Relaxed structures from a DFT study of an N dangling bond (backed by three Si) near the interface of Si3N4 on Si(111)

They can include metastable forms and reference structures, such as a clean host or a free molecule. Learned potentials proposed many of the starting structures, and made any amorphous part.

A periodic cell (H24N83Si172, net moment 1 μB), relaxed in HSE06:
279
Lattice="11.5491 0 0 0 13.3358 0 -0.9832 0.6514 26.3475" pbc="T T T"
Si 7.444 6.495 0.439
Si 1.617 3.389 0.492
Si 11.145 6.675 0.464
Si 3.62 6.922 0.557
Si 1.786 10.177 0.629
Si 11.226 0.311 0.723
Si 5.287 3.6 0.685
Si 5.696 10.206 0.696
Si 3.493 0.187 0.765
Si 9.318 10.236 0.918
Si 9.353 3.38 0.994
Si 7.492 0.185 1.142
Si 1.651 5.689 1.183
Si 11.316 9.001 1.222
Si 7.479 8.846 1.38
Si 3.69 9.102 1.44
Si 5.454 5.761 1.516
Si 1.577 12.391 1.482
Si 5.47 12.403 1.539
Si 3.497 2.386 1.563
Si 7.266 2.479 1.6
Si 9.333 5.661 1.595
Si 11.335 2.41 1.715
Si 9.436 12.421 1.794
Si 1.675 5.693 3.66
Si 11.327 9.015 3.691
Si 7.45 8.982 3.78
Si 3.637 9.056 3.8
Si 3.562 2.393 3.906
Si 7.389 2.423 3.937
Si 9.354 5.716 3.927
Si 5.516 5.75 3.878
Si 1.631 12.397 3.853
Si 5.487 12.411 3.878
Si 11.308 2.384 4.022
Si 9.43 12.392 4.073
Si 1.693 7.91 4.527
Si 3.571 4.625 4.63
Si 9.404 7.956 4.612
Si 7.425 11.249 4.593
Si 3.574 11.274 4.604
Si 1.676 1.259 4.738
Si 5.489 1.29 4.706
Si 9.333 1.306 4.745
Si 7.42 4.629 4.711
Si 11.322 4.634 4.65
Si 5.526 7.958 4.668
Si 11.336 11.206 4.677
Si 1.695 7.911 6.92
Si 3.594 11.279 6.945
Si -0.254 4.611 7.014
Si 3.589 4.603 7.015
Si 9.38 7.944 6.975
Si 5.515 7.957 7.02
Si -0.231 11.272 7.016
Si 7.412 11.279 6.966
Si 1.68 1.275 7.082
Si 5.514 1.291 7.054
Si 9.338 1.284 7.091
Si 7.443 4.618 7.052
Si 1.697 10.146 7.712
Si 9.355 10.179 7.71
Si -0.233 6.831 7.756
Si 3.605 6.813 7.8
Si 7.439 6.845 7.788
Si 5.5 10.188 7.796
Si -0.259 13.515 7.838
Si 3.613 13.474 7.798
Si 1.657 3.514 7.85
Si 5.533 3.516 7.862
Si 9.362 3.501 7.864
Si 7.408 13.489 7.866
Si 1.698 10.182 10.031
Si 9.35 10.181 10.031
Si -0.233 6.818 10.102
Si 7.414 6.829 10.135
Si 3.631 13.466 10.129
Si 1.643 3.52 10.226
Si 5.569 3.512 10.247
Si 9.346 3.475 10.239
Si 3.626 6.783 10.168
Si 5.493 10.19 10.158
Si -0.254 13.554 10.208
Si 7.397 13.483 10.258
Si -0.241 9.084 10.707
Si 3.613 2.363 10.841
Si 3.563 9.023 10.847
Si 7.448 9.067 10.838
Si 9.359 5.738 10.875
Si 1.697 12.396 10.879
Si 9.378 12.371 10.889
Si 1.684 5.758 11.016
Si -0.276 2.443 11.131
Si 5.553 5.726 11.117
Si 5.473 12.363 11.118
Si 7.449 2.35 11.171
Si -0.277 9.092 12.988
Si 3.604 2.358 13.137
Si 9.34 5.809 13.19
Si 3.467 9.044 13.159
Si 7.387 9.085 13.151
Si 9.376 12.346 13.208
Si 1.671 12.452 13.212
Si 1.762 5.815 13.401
Si 7.468 2.305 13.642
Si -0.302 2.58 13.565
Si 5.595 5.739 13.56
Si 5.391 12.322 13.55
Si 9.375 8.066 13.861
Si -0.194 11.262 13.905
Si 1.676 1.368 14.046
Si 5.434 8.102 14.023
Si 7.449 11.253 14.021
Si 3.647 4.486 14.103
Si 1.521 8.077 14.098
Si -0.262 5.066 14.233
Si 3.387 11.12 14.192
Si 9.547 1.065 14.321
Si 5.323 1.222 14.354
Si 7.65 4.659 14.368
N 9.705 8.26 15.549
H 7.632 11.057 15.487
N 5.387 8.706 15.637
N 0.154 11.234 15.629
N 1.973 1.441 15.744
N 3.53 3.883 15.695
H 7.104 2.134 15.804
N -0.552 5.883 15.824
N 1.03 8.439 15.797
N 3 10.453 15.814
N 9.842 13.579 15.863
N 8.114 4.793 16.046
H 9.288 9.069 15.991
N 4.794 1.244 16.07
H 6.136 8.362 16.234
Si 3.353 2.245 16.322
Si -0.443 7.639 16.338
Si 1.327 10.11 16.336
H 1.532 0.79 16.399
H -0.271 3.194 16.711
Si 9.735 5.012 16.681
Si 4.302 9.577 16.653
Si -0.584 12.393 16.681
N 7.176 2.233 16.812
N 10.297 3.386 16.866
Si 8.76 13.359 17.212
Si 7.122 3.926 17.272
Si 4.036 4.396 17.291
N 7.041 13.007 17.277
Si 5.956 1.147 17.392
H 8.284 7.805 17.411
N 5.645 4.597 17.482
H 3.231 7.636 17.532
H 3.509 12.431 17.589
H 2.011 5.446 17.673
N 5.21 10.589 17.683
N 9.666 11.909 17.67
N 0.649 13.062 17.737
N 3.656 8.516 17.808
N 3.268 2.878 17.895
N 2.95 5.533 18.042
N 10.832 8.16 18.033
N 0.982 10.406 18.023
Si 6.615 11.497 18.061
H 0.285 0.54 18.226
N 9.618 5.806 18.188
Si 9.657 2.709 18.3
N 9.391 1.036 18.442
Si 9.247 7.428 18.457
N 7.85 10.359 18.524
N 3.211 12.161 18.518
N 8.186 3.607 18.645
Si 1.548 11.933 18.722
N 5.134 1.436 19.016
H 10.072 5.357 18.972
Si 0.069 9.331 19.038
Si 9.237 11.204 19.143
H 0.152 3.513 19.185
Si 4.446 11.161 19.192
Si 4.439 8.39 19.326
N -0.587 2.876 19.448
N 6.103 8.127 19.397
H 7.335 1.085 19.548
Si 3.774 2.569 19.461
N 5.879 12.073 19.489
Si 7.402 9.196 19.661
Si 3.08 5.588 19.756
H 1.665 1.712 19.925
N 8.466 7.787 19.94
Si 8.689 0.659 19.952
N 10.351 10.163 20
Si 7.808 4.188 20.178
N 3.684 7.137 20.156
Si 5.571 13.584 20.176
N 4.08 4.173 20.266
N 6.637 5.428 20.291
N 1.174 8.998 20.346
N 4.095 9.83 20.273
N 8.587 12.324 20.316
Si 6.939 7.033 20.44
N 2.454 1.996 20.498
N 1.523 6.098 20.543
N 1.498 11.964 20.452
Si 2.185 7.69 20.833
N 9.304 4.511 20.939
Si 10.378 3.141 21.02
N 9.172 1.806 21.163
N 6.784 3.247 21.225
Si 5.53 4.437 21.211
N 7.2 9.933 21.194
N 4.364 12.947 21.27
Si 1.342 10.478 21.373
N 6.549 0.674 21.567
Si 2.759 12.505 21.625
Si 7.746 11.514 21.704
N 0.35 3.899 21.798
Si 10.185 10.025 21.773
Si 0.675 5.563 21.917
Si 7.606 1.966 21.965
Si 3.755 9.655 22.034
N 6.548 7.349 22.135
Si 2.075 1.975 22.209
N 2.703 8.271 22.382
N 2.719 10.936 22.35
Si 9.439 5.039 22.522
Si 6.612 8.971 22.518
N 0.126 10.392 22.51
N -0.816 6.178 22.566
N 9.126 11.135 22.592
Si 5.491 13.133 22.568
N 9.61 8.679 22.812
N 2.425 13.688 22.764
N 5.203 4.987 22.867
N 5.08 9.551 23.047
N 6.541 11.894 22.998
H 2.637 5.517 23.087
N 0.604 1.919 23.2
N 3.335 2.699 23.256
N 8.065 5.496 23.325
N 1.708 5.883 23.288
N 9.951 3.601 23.401
Si 6.475 6.125 23.366
Si 0.097 3.523 23.495
N 7.806 1.905 23.667
Si 10.48 7.46 23.668
Si 1.965 7.546 23.777
Si 8.902 9.915 23.799
Si 3.302 1.083 24.021
Si 4.406 3.859 23.992
Si 5.947 10.649 24.05
N 4.963 13.904 24.014
N 7.28 9.532 24.077
N 0.418 8.193 24.171
Si 0.167 9.929 24.169
Si 6.354 1.527 24.556
Si 9.121 2.663 24.58
Si 0.593 1.711 24.901
N 5.6 2.985 24.886
N 10.161 10.187 24.933
H 2.015 11.18 24.932
Si 8.356 5.69 24.999
H 3.899 7.994 24.958
N 0.631 3.488 25.171
H 6.294 3.658 25.205
N 6.742 6.445 25.152
N 9.684 6.852 25.151
N 2.967 7.654 25.171
N 1.125 10.824 25.25
H 4.939 12.247 25.199
H 3.388 5.579 25.31
H 10.14 11.139 25.278
N 2.167 0.995 25.384
N 10.354 1.468 25.355
N 3.885 4.7 25.385
N 5.068 11.249 25.369
N 8.544 4.026 25.599
H 7.649 13.314 25.597
H 8.124 11.285 25.837
N 7.072 0.766 25.861

A periodic cell (H49N166Si344, charge -1), relaxed in HSE06:
559
Lattice="11.5491 13.3358 0 -11.5491 13.3358 0 -0.9832 0.6514 26.3475" pbc="T T T"
Si -4.105 19.833 0.443
Si 1.614 3.388 0.494
Si -4.112 6.5 0.454
Si -0.402 6.682 0.463
Si 1.614 16.72 0.497
Si -0.401 20.01 0.47
Si 3.616 6.92 0.56
Si 1.783 10.181 0.65
Si 3.617 20.258 0.565
Si 1.784 23.515 0.634
Si -5.861 10.204 0.713
Si 5.694 10.2 0.699
Si -0.323 13.646 0.729
Si 11.226 13.649 0.724
Si -6.26 16.935 0.693
Si 5.286 16.933 0.705
Si -8.058 13.525 0.769
Si 3.495 13.52 0.77
Si -2.227 10.233 0.927
Si -2.227 23.569 0.92
Si -2.201 3.385 0.996
Si -2.197 16.715 0.994
Si -4.06 13.519 1.146
Si 7.491 13.518 1.143
Si 1.648 5.687 1.182
Si 1.651 19.02 1.187
Si -0.229 22.333 1.235
Si -0.23 8.997 1.252
Si -4.071 8.848 1.39
Si 7.481 8.845 1.384
Si -7.865 9.101 1.448
Si 3.689 9.099 1.445
Si -9.971 12.393 1.484
Si -6.081 12.403 1.546
Si 1.579 12.395 1.492
Si 5.472 12.397 1.54
Si -6.095 19.097 1.518
Si 5.45 19.096 1.526
Si -2.216 5.664 1.592
Si -8.054 15.723 1.564
Si 3.493 15.718 1.57
Si -4.281 15.812 1.604
Si 7.268 15.811 1.606
Si -2.216 18.995 1.595
Si -0.219 2.411 1.714
Si -0.218 15.744 1.718
Si -2.114 12.422 1.797
Si 9.437 12.42 1.793
Si 1.673 5.692 3.665
Si -0.221 9.015 3.711
Si 1.675 19.026 3.667
Si -0.221 22.349 3.7
Si -4.098 8.981 3.791
Si 7.453 8.979 3.786
Si 3.64 9.054 3.807
Si 3.637 22.392 3.809
Si -2.193 5.715 3.93
Si -9.917 12.396 3.857
Si -6.061 12.412 3.886
Si 1.635 12.396 3.863
Si 5.489 12.408 3.882
Si -7.988 15.728 3.91
Si 3.561 15.726 3.914
Si -4.157 15.757 3.941
Si 7.391 15.756 3.943
Si -2.194 19.048 3.93
Si -6.033 19.085 3.882
Si 5.516 19.085 3.889
Si -0.241 2.384 4.023
Si -0.24 15.718 4.026
Si -2.119 12.392 4.078
Si 9.43 12.391 4.074
Si 1.698 7.907 4.533
Si 1.695 21.243 4.531
Si 3.573 4.623 4.631
Si -2.145 7.952 4.62
Si -4.123 11.249 4.598
Si 7.428 11.247 4.595
Si -7.973 11.274 4.607
Si 3.577 11.272 4.609
Si 3.572 17.957 4.635
Si -2.143 21.287 4.616
Si -0.227 4.631 4.652
Si -6.022 7.958 4.675
Si 5.529 7.956 4.673
Si -0.211 11.21 4.684
Si -9.873 14.594 4.74
Si -6.058 14.627 4.708
Si -2.213 14.641 4.748
Si 1.676 14.594 4.745
Si 5.491 14.623 4.708
Si 9.336 14.64 4.747
Si -4.127 17.963 4.714
Si -0.226 17.966 4.653
Si 7.423 17.963 4.714
Si -0.212 24.542 4.679
Si 1.695 7.91 6.929
Si 1.694 21.246 6.926
Si -0.254 4.611 7.019
Si -2.169 7.943 6.984
Si -6.034 7.958 7.028
Si 5.517 7.957 7.026
Si -7.956 11.278 6.95
Si -4.136 11.28 6.973
Si -0.232 11.271 7.024
Si 3.591 11.276 6.953
Si 7.413 11.278 6.97
Si -7.96 17.939 7.02
Si -0.254 17.946 7.018
Si 3.589 17.938 7.022
Si -2.168 21.278 6.981
Si -0.233 24.607 7.019
Si -4.106 4.618 7.057
Si -9.87 14.61 7.086
Si -6.036 14.627 7.058
Si -2.21 14.621 7.096
Si 1.679 14.609 7.09
Si 5.513 14.624 7.058
Si 9.339 14.62 7.095
Si -4.106 17.954 7.057
Si 1.692 10.144 7.719
Si -2.195 10.177 7.712
Si -2.195 23.512 7.71
Si 1.694 23.482 7.711
Si -4.11 6.844 7.791
Si -0.232 6.829 7.759
Si 3.607 6.812 7.803
Si -6.049 10.189 7.798
Si 5.5 10.188 7.797
Si -11.808 13.514 7.839
Si -7.937 13.473 7.798
Si -0.26 13.514 7.843
Si 3.612 13.471 7.8
Si 3.605 20.148 7.802
Si -4.109 20.18 7.791
Si -0.232 20.164 7.758
Si -2.187 3.5 7.866
Si 1.658 3.513 7.85
Si -4.14 13.491 7.867
Si 7.409 13.489 7.865
Si -2.187 16.836 7.866
Si 1.657 16.848 7.853
Si 5.533 16.849 7.863
Si -6.016 16.851 7.864
Si -2.199 10.181 10.035
Si 1.69 10.178 10.043
Si -2.198 23.516 10.032
Si 1.694 23.518 10.032
Si -4.134 6.83 10.14
Si -0.233 6.818 10.107
Si -7.919 13.467 10.131
Si 3.629 13.464 10.133
Si -4.132 20.166 10.14
Si -0.233 20.154 10.105
Si -2.202 3.476 10.244
Si 1.646 3.52 10.228
Si 3.627 6.785 10.174
Si -6.054 10.19 10.162
Si 5.494 10.189 10.16
Si -11.803 13.552 10.21
Si -0.255 13.553 10.214
Si -2.201 16.814 10.243
Si 5.567 16.846 10.249
Si 1.645 16.856 10.231
Si 3.623 20.122 10.171
Si -4.149 13.486 10.261
Si 7.4 13.483 10.259
Si -5.98 16.849 10.25
Si -0.253 9.078 10.715
Si -0.245 22.417 10.702
Si -7.99 9.026 10.837
Si 3.56 9.025 10.841
Si -4.103 9.066 10.837
Si -7.936 15.698 10.836
Si 3.611 15.696 10.837
Si -4.104 22.403 10.835
Si -2.192 5.738 10.871
Si -9.854 12.396 10.875
Si -2.175 12.369 10.884
Si 1.693 12.394 10.879
Si 9.375 12.368 10.882
Si -2.192 19.075 10.872
Si 1.684 5.756 11.014
Si 1.682 19.092 11.015
Si -0.276 2.441 11.123
Si -6.075 12.365 11.113
Si 5.473 12.363 11.114
Si -0.277 15.779 11.128
Si -5.996 19.063 11.115
Si 5.549 19.062 11.108
Si -4.101 15.687 11.167
Si 7.447 15.683 11.165
Si -0.286 9.084 13.004
Si -0.276 22.424 12.986
Si -7.943 15.697 13.134
Si 3.604 15.694 13.135
Si -2.198 5.803 13.19
Si 3.472 9.047 13.156
Si -4.158 9.085 13.155
Si -2.172 12.349 13.207
Si 9.377 12.347 13.204
Si -9.882 12.456 13.211
Si 1.667 12.455 13.216
Si -2.197 19.148 13.191
Si -4.159 22.422 13.152
Si 3.466 22.385 13.151
Si 1.771 5.809 13.403
Si 1.767 19.146 13.405
Si -0.299 2.57 13.562
Si -6.154 12.327 13.55
Si 5.395 12.323 13.551
Si -4.077 15.649 13.645
Si 7.468 15.641 13.643
Si -0.3 15.914 13.567
Si -5.948 19.075 13.565
Si 5.591 19.075 13.555
Si -2.19 8.046 13.873
Si -0.203 11.258 13.891
Si -2.18 21.397 13.852
Si -0.202 24.592 13.887
Si -6.121 8.099 13.999
Si 5.433 8.097 14.011
Si -4.104 11.254 14.011
Si 7.446 11.253 14.011
Si -9.877 14.706 14.032
Si 1.667 14.707 14.034
Si 1.521 8.068 14.077
Si -7.902 17.824 14.092
Si 3.64 17.822 14.091
Si 1.519 21.405 14.079
Si -0.258 5.036 14.207
Si -8.164 11.125 14.173
Si 3.385 11.122 14.178
Si -0.262 18.385 14.217
Si -3.917 4.654 14.338
Si -2.016 14.403 14.301
Si 9.531 14.399 14.301
Si -6.224 14.561 14.341
Si 5.32 14.554 14.343
Si -3.901 17.995 14.356
H -3.922 11.056 15.48
H 7.629 11.058 15.479
N -1.847 21.592 15.546
N -1.881 8.22 15.591
N -6.166 8.712 15.618
N 5.383 8.705 15.629
N 0.144 11.226 15.627
N 0.15 24.566 15.62
N -9.579 14.784 15.736
N 1.967 14.785 15.739
N -8.014 17.219 15.692
N 3.536 17.217 15.693
N -0.555 5.874 15.816
N 1.024 8.435 15.793
N -8.55 10.458 15.81
N 2.996 10.452 15.813
H -4.432 15.461 15.802
H 7.102 15.474 15.803
N -0.55 19.216 15.819
N 1.033 21.772 15.79
N -1.711 13.58 15.857
N 9.839 13.58 15.856
N -3.46 4.801 16.03
H -2.191 9.111 15.963
N -3.433 18.125 16.043
H -2.232 22.427 15.969
N -6.755 14.582 16.068
N 4.789 14.573 16.07
H -5.408 8.377 16.206
H 6.139 8.369 16.222
Si -0.434 7.619 16.311
Si 1.325 10.109 16.323
Si -8.197 15.582 16.311
Si 3.352 15.58 16.312
Si -0.441 20.97 16.322
Si 1.323 23.443 16.319
H -10.011 14.122 16.385
H 1.535 14.124 16.387
Si -1.839 5.01 16.64
Si -7.251 9.579 16.628
Si 4.301 9.577 16.641
H -0.298 3.193 16.682
Si -0.591 12.396 16.666
H -0.27 16.524 16.695
Si -1.813 18.349 16.671
Si -0.586 25.73 16.662
N -4.361 15.56 16.812
N 7.163 15.579 16.812
N -1.274 3.394 16.856
N -1.245 16.725 16.873
Si -2.79 13.37 17.202
Si 8.763 13.358 17.204
N -4.509 13.009 17.275
N 7.043 13.01 17.278
Si -4.417 17.258 17.266
Si 7.105 17.272 17.261
Si -7.506 17.725 17.283
Si 4.03 17.73 17.284
Si -5.597 14.489 17.381
Si 5.951 14.481 17.383
H -3.267 21.15 17.41
H 3.24 7.634 17.525
H -3.369 7.893 17.535
N -5.898 17.916 17.495
N 5.635 17.949 17.503
H 3.226 20.969 17.515
H -8.039 12.421 17.58
H 3.513 12.43 17.582
H 2.022 5.444 17.662
N -6.333 10.573 17.683
N 5.213 10.586 17.679
N -1.889 11.908 17.665
N -10.899 13.057 17.726
N 0.643 13.054 17.734
H 2.002 18.777 17.677
N -1.877 25.249 17.668
N 3.659 8.516 17.804
N 3.665 21.843 17.79
N -8.282 16.211 17.892
N 3.266 16.211 17.892
N 2.958 5.53 18.038
N -0.714 8.163 18.04
N 0.986 10.404 18.021
Si -4.94 11.506 18.044
N 2.942 18.865 18.044
N -0.712 21.492 18.028
N 0.989 23.736 18.016
Si 6.619 11.496 18.055
N -1.983 5.821 18.153
H -11.254 13.878 18.209
H 0.295 13.88 18.213
N -1.939 19.14 18.183
Si -1.909 2.715 18.287
Si -1.884 16.046 18.3
Si -2.279 7.446 18.394
N -2.152 14.37 18.44
N 9.384 14.378 18.435
Si -2.299 20.765 18.448
N -3.704 10.361 18.531
N 7.855 10.361 18.524
N -8.336 12.154 18.511
N 3.215 12.161 18.512
N -3.375 3.619 18.641
N -3.357 16.935 18.647
Si -10.003 11.929 18.708
Si 1.553 11.936 18.713
H -1.503 5.378 18.927
Si 0.082 9.343 19.038
N -6.412 14.769 19.015
N 5.134 14.769 19.017
H -1.466 18.701 18.961
Si 0.074 22.661 19.027
Si -2.312 11.216 19.138
Si -2.305 24.541 19.139
H 0.148 3.517 19.156
Si -7.102 11.156 19.181
Si 4.45 11.158 19.182
H 0.15 16.852 19.189
Si -7.116 8.385 19.303
Si 4.445 8.388 19.318
N -0.601 2.897 19.429
N -5.423 8.116 19.376
N -5.441 21.459 19.398
N -5.667 12.065 19.487
N 5.883 12.069 19.487
H -4.215 14.419 19.543
H 7.334 14.422 19.547
Si -7.772 15.906 19.455
Si 3.769 15.891 19.454
N -0.58 16.205 19.454
Si 3.086 5.586 19.749
Si -4.207 9.255 19.678
Si -4.14 22.53 19.658
Si 3.082 18.914 19.753
Si -2.858 14.002 19.945
Si 8.69 13.997 19.945
H -9.879 15.042 19.927
H 1.638 15.101 19.923
N -3.077 21.122 19.938
N -3.077 7.782 19.992
N -1.212 10.156 20.004
N -1.189 23.499 19.998
Si -3.756 4.179 20.176
N 3.687 7.136 20.151
Si -5.973 13.582 20.17
Si 5.579 13.582 20.173
Si -3.738 17.517 20.176
N 3.707 20.464 20.151
N -4.939 5.418 20.294
N -7.426 9.816 20.267
N 4.097 9.827 20.267
N -2.961 12.326 20.314
N 8.594 12.326 20.314
N -7.467 17.509 20.268
N 4.071 17.497 20.273
N -4.905 18.76 20.295
N 1.189 22.332 20.338
N 1.168 8.999 20.355
N -10.048 11.966 20.442
N 1.506 11.96 20.447
Si -4.601 20.366 20.439
N 1.521 6.104 20.534
Si -4.721 7.017 20.474
N -9.092 15.333 20.498
N 2.448 15.317 20.497
N 1.537 19.434 20.548
Si 2.193 7.69 20.829
H -2.471 7.888 20.811
Si 2.197 21.024 20.831
N -2.264 4.524 20.936
N -2.243 17.841 20.941
Si -1.176 3.157 21.001
Si -1.167 16.474 21.026
N -4.349 9.934 21.215
N 7.206 9.931 21.191
N -2.374 15.136 21.164
N 9.172 15.154 21.154
N -4.766 16.574 21.224
N 6.779 16.581 21.234
Si 5.511 17.75 21.224
Si -6.015 17.771 21.212
N -7.182 12.951 21.266
N 4.371 12.953 21.269
Si 1.364 10.481 21.375
Si 1.341 23.815 21.362
Si -8.789 12.507 21.617
Si 2.768 12.509 21.621
N -4.983 13.99 21.564
N 6.559 14.007 21.567
Si -3.812 11.547 21.71
Si 7.752 11.513 21.701
N 0.325 3.915 21.787
Si -1.339 10.101 21.781
N 0.359 17.233 21.8
Si -1.36 23.358 21.769
Si 0.661 5.574 21.901
Si 0.682 18.897 21.921
Si -7.795 9.651 22.032
Si 3.769 9.652 22.029
Si -3.938 15.297 21.967
Si 7.611 15.298 21.969
N -5.019 7.355 22.148
N -4.993 20.683 22.134
Si -9.462 15.304 22.209
Si 2.075 15.303 22.21
N -8.826 10.934 22.333
N 2.736 10.937 22.347
N 2.708 8.271 22.378
N 2.718 21.598 22.379
Si -2.116 5.036 22.525
N -0.841 6.207 22.526
Si -4.954 8.979 22.542
N 0.144 10.434 22.518
Si -2.106 18.373 22.523
Si -4.926 22.304 22.517
N 0.133 23.725 22.505
N -2.432 11.165 22.598
Si -6.062 13.139 22.568
Si 5.498 13.132 22.568
N -0.81 19.511 22.567
N -2.418 24.47 22.588
N -1.942 8.697 22.756
N -9.119 13.683 22.765
N 2.43 13.682 22.766
N -1.932 22.013 22.81
N -6.34 18.321 22.867
N 5.195 18.32 22.875
N 5.089 9.546 23.045
N -5.018 11.893 23.002
N 6.545 11.89 22.996
H 2.597 5.484 23.113
N -6.477 9.558 23.059
H 2.644 18.851 23.088
N 0.605 15.249 23.2
N -10.936 15.266 23.192
N -3.487 5.511 23.323
N 1.678 5.885 23.284
N -8.206 16.033 23.253
N 3.337 16.03 23.257
N -3.477 18.831 23.327
N 1.716 19.218 23.288
N -1.597 3.616 23.409
Si -5.085 6.111 23.389
N -1.594 16.929 23.394
Si -5.067 19.46 23.368
Si 0.1 3.53 23.49
Si 0.102 16.853 23.497
Si -1.07 7.476 23.653
N -3.737 15.233 23.667
N 7.814 15.243 23.668
Si -1.064 20.794 23.67
Si 1.965 7.546 23.77
Si -2.65 9.92 23.785
Si 1.973 20.879 23.781
Si -2.639 23.251 23.797
N -6.583 13.906 24.013
N 4.968 13.902 24.013
Si -8.246 14.417 24.026
Si 3.304 14.412 24.024
Si -7.134 17.193 23.994
Si 4.4 17.186 24.007
N 0.417 8.208 24.141
N -4.268 9.535 24.075
Si 5.954 10.645 24.05
Si -5.607 10.658 24.064
N -4.261 22.867 24.075
Si 0.18 9.943 24.174
N 0.426 21.529 24.163
Si 0.174 23.265 24.168
Si -2.423 2.669 24.586
Si -5.188 14.86 24.559
Si 6.36 14.859 24.557
Si -2.421 15.996 24.582
N -1.387 10.163 24.909
H -9.522 11.169 24.943
Si 0.595 15.043 24.904
Si -10.953 15.055 24.898
N -5.94 16.318 24.883
N 5.606 16.316 24.882
N -1.38 23.52 24.927
Si -3.191 5.7 25.004
H 3.891 7.989 24.955
H 2.013 11.193 24.954
Si -3.188 19.026 25.003
H 3.907 21.315 24.968
N -1.866 6.872 25.134
N 0.635 3.494 25.164
N -4.81 6.45 25.155
N 2.959 7.648 25.167
H 4.941 12.24 25.2
H -6.6 12.252 25.218
N 0.634 16.82 25.17
H -5.25 16.99 25.212
H 6.293 16.989 25.216
N -4.803 19.781 25.152
N -1.859 20.187 25.151
N 2.97 20.987 25.175
N 1.123 10.828 25.265
H -1.425 11.093 25.305
H -8.148 18.915 25.312
H 3.374 18.898 25.324
N 1.13 24.156 25.251
H -1.404 24.463 25.292
N -1.19 1.475 25.351
N 5.071 11.241 25.368
N -6.482 11.252 25.381
N -9.382 14.333 25.383
N 2.169 14.326 25.385
N -1.191 14.8 25.355
N -7.659 18.032 25.385
N 3.886 18.027 25.397
N -3.006 4.036 25.598
H -3.887 13.316 25.606
H 7.659 13.315 25.603
N -2.999 17.359 25.597
H -3.407 11.27 25.839
H 8.134 11.275 25.836
N -4.477 14.095 25.864
N 7.078 14.102 25.863
